Relaxed surfaces of Al2ScGa3 (P-3m1)

Miller indices refer to the conventional cell with roughly a = 5.7 Å, c = 7.2 Å. A slab's termination, or an adsorbate's site, needn't be the most stable one. Unless it was free, the lattice is the bulk crystal's, which may come from another functional.

A (0001) slab (8 Al, 12 Ga and 4 Sc atoms), relaxed in r2SCAN:
24
Lattice="5.6924 0 0 -2.8462 4.9298 0 0 0 27.2628" pbc="T T F"
Ga 0 1.653 7.513
Ga -1.415 4.103 7.513
Ga 1.415 4.103 7.513
Sc 2.846 1.643 7.612
Al 0 0 9.807
Al -1.407 2.474 9.996
Al 1.407 2.474 9.996
Al 0 4.911 9.996
Ga 1.385 0.8 12.287
Ga 4.307 0.8 12.287
Ga 2.846 3.33 12.287
Sc 0 3.287 12.538
Sc 2.846 1.643 14.725
Ga 0 1.6 14.976
Ga -1.461 4.13 14.976
Ga 1.461 4.13 14.976
Al 2.846 0.018 17.267
Al 1.439 2.456 17.267
Al 4.253 2.456 17.267
Al 0 0 17.456
Ga 1.431 0.826 19.75
Ga 4.261 0.826 19.75
Sc 0 3.287 19.651
Ga 2.846 3.277 19.75

A (20-21) slab (20 Al, 30 Ga and 10 Sc atoms), relaxed in r2SCAN:
60
Lattice="5.6924 0 0 2.8462 15.2863 0 0 0 24.3619" pbc="T T F"
Ga 5.691 1.5 7.321
Ga 5.694 12.02 7.282
Ga 1.484 4.462 7.356
Ga 4.21 4.46 7.358
Al 5.693 6.843 7.43
Ga 4.258 9.286 7.367
Ga 7.13 9.285 7.37
Al 4.284 14.432 7.465
Al 7.101 14.432 7.465
Sc 2.845 1.847 7.592
Al 2.848 6.883 7.603
Sc 2.847 11.794 7.559
Sc 5.693 3.374 9.667
Ga 5.693 8.485 9.732
Ga 1.402 0.807 9.78
Ga 4.291 0.809 9.782
Ga 2.848 3.654 9.812
Al 1.407 6.033 9.846
Al 4.287 6.033 9.845
Al 5.693 13.562 9.769
Ga 4.305 11.17 9.854
Ga 7.08 11.167 9.852
Al 2.846 13.674 9.869
Sc 2.847 8.688 10.053
Ga 2.847 0.048 12.03
Ga 1.416 2.856 12.122
Ga 4.276 2.854 12.121
Sc 5.692 10.204 12.135
Sc 5.693 0.313 12.227
Al 2.846 5.258 12.181
Al 5.692 5.258 12.181
Ga 4.277 7.661 12.239
Ga 7.109 7.663 12.241
Al 4.269 12.902 12.181
Al 7.116 12.902 12.181
Ga 2.845 10.469 12.332
Sc 2.845 1.829 14.309
Al 1.405 4.484 14.517
Al 4.286 4.483 14.516
Ga 2.844 6.863 14.55
Al 5.693 12.129 14.493
Ga 4.234 14.633 14.508
Ga 7.151 14.636 14.51
Ga 5.692 2.032 14.63
Ga 4.291 9.709 14.582
Ga 7.094 9.707 14.58
Al 2.846 12.241 14.593
Sc 5.691 7.143 14.695
Al 2.845 3.634 16.759
Sc 2.848 8.67 16.77
Sc 5.691 14.009 16.802
Al 5.692 3.674 16.932
Al 4.255 11.371 16.897
Al 7.13 11.371 16.897
Ga 1.434 1.231 16.995
Ga 4.255 1.232 16.992
Ga 1.482 6.056 17.004
Ga 4.209 6.054 17.006
Ga 5.694 9.017 17.041
Ga 2.845 13.783 17.08

A (10-11) slab (12 Al, 18 Ga and 6 Sc atoms), relaxed in r2SCAN with the first 12 atoms held:
36
Lattice="5.6924 0 0 2.8462 8.7547 0 0 0 26.4656" pbc="T T F"
Ga 1.444 0.861 11.524
Ga 4.248 0.861 11.524
Al 2.846 3.203 12.14
Al 5.692 3.203 12.14
Ga 4.248 5.545 12.756
Ga 7.136 5.545 12.756
Sc 5.692 7.988 13.412
Ga 2.846 8.207 13.591
Al 1.423 1.815 14.177
Al 4.269 1.815 14.177
Ga 2.846 4.177 14.763
Sc 5.692 4.396 14.942
Ga 1.348 3.844 7.603
Ga 4.356 3.845 7.605
Al 5.697 6.218 8.073
Al 2.85 5.995 8.159
Ga 4.209 8.377 8.545
Ga 7.186 8.376 8.551
Ga 2.851 1.925 8.903
Sc 5.697 2.001 9.371
Al 4.287 4.596 10.166
Al 7.103 4.598 10.167
Ga 5.696 7.023 10.669
Sc 2.85 7.159 10.931
Ga 4.278 6.861 15.597
Ga 7.105 6.867 15.6
Al 2.844 0.429 16.154
Al 5.69 0.582 16.331
Ga 1.369 2.885 16.982
Ga 4.34 2.9 17.012
Sc 2.839 5.279 17.404
Ga 5.684 5.417 17.786
Al 4.253 7.737 18.26
Al 7.121 7.739 18.259
Sc 2.841 1.462 18.846
Ga 5.687 1.172 19.061

A (10-10) slab (12 Al, 18 Ga and 6 Sc atoms), relaxed in r2SCAN with the first 12 atoms held:
36
Lattice="5.6924 0 0 0 7.2348 0 0 0 28.8798" pbc="T T F"
Ga 1.402 2.282 12.38
Ga 4.29 2.282 12.38
Al 0 0 13.189
Al 2.846 0 13.189
Ga 1.402 4.953 13.999
Ga 4.29 4.953 13.999
Ga 0 2.282 14.809
Sc 2.846 2.564 14.833
Al 1.423 0 15.654
Al 4.269 0 15.654
Sc 0 4.671 16.476
Ga 2.846 4.953 16.5
Ga 1.544 1.848 7.495
Ga 4.148 1.848 7.495
Al 2.846 6.749 8.291
Al 0 7.032 8.325
Ga 1.366 4.656 8.806
Ga 4.326 4.656 8.806
Ga 2.846 2.242 9.925
Sc 0 2.478 9.942
Al 1.433 7.181 10.721
Al 4.259 7.181 10.721
Ga 0 4.956 11.45
Sc 2.846 4.699 11.516
Ga 1.468 2.299 17.358
Ga 4.225 2.299 17.358
Al 0 7.222 18.102
Al 2.846 0.014 18.194
Ga 1.39 4.939 18.916
Ga 4.303 4.939 18.916
Sc 0 2.556 19.8
Ga 2.846 2.195 20.062
Al 1.384 0.009 20.63
Al 4.308 0.009 20.63
Sc 2.846 4.738 21.249
Ga 0 5.055 21.417
